Relaxed crystal structures

NiSbTe (P213), relaxed in r2SCAN+rVV10:
{"group": "P2_13", "cell": {"a": 6.311}, "sites": [["Ni", "4a", 0.9991, 0.9991, 0.9991], ["Sb", "4a", 0.368, 0.368, 0.368], ["Te", "4a", 0.6308, 0.6308, 0.6308]]}

NiSb3 (Im-3), relaxed in r2SCAN+rVV10:
{"group": "Im-3", "cell": {"a": 9.146}, "sites": [["Ni", "8c", 0.25, 0.25, 0.25], ["Sb", "24g", 0, 0.3369, 0.1585]]}

NiTe3 (R-3c), relaxed in r2SCAN+rVV10:
{"group": "R-3c", "cell": {"a": 6.473, "c": 15.625}, "sites": [["Ni", "6b", 0, 0, 0], ["Te", "18e", 0.3114, 0, 0.25]]}

Ni2SbTe3 (P21), relaxed in r2SCAN+rVV10:
{"group": "P2_1", "cell": {"a": 6.322, "b": 6.331, "c": 6.346, "beta": 90.53}, "sites": [["Ni", "2a", 0.0004, 0, 0.7502], ["Ni", "2a", 0.5, 0.0003, 0.25], ["Sb", "2a", 0.3672, 0.3663, 0.1133], ["Te", "2a", 0.6292, 0.6298, 0.3807], ["Te", "2a", 0.1358, 0.6353, 0.6168], ["Te", "2a", 0.863, 0.3635, 0.8858]]}

NiSb2 (Pa-3), relaxed in r2SCAN+rVV10:
{"group": "Pa-3", "cell": {"a": 6.245}, "sites": [["Ni", "4a", 0, 0, 0], ["Sb", "8c", 0.3689, 0.3689, 0.3689]]}
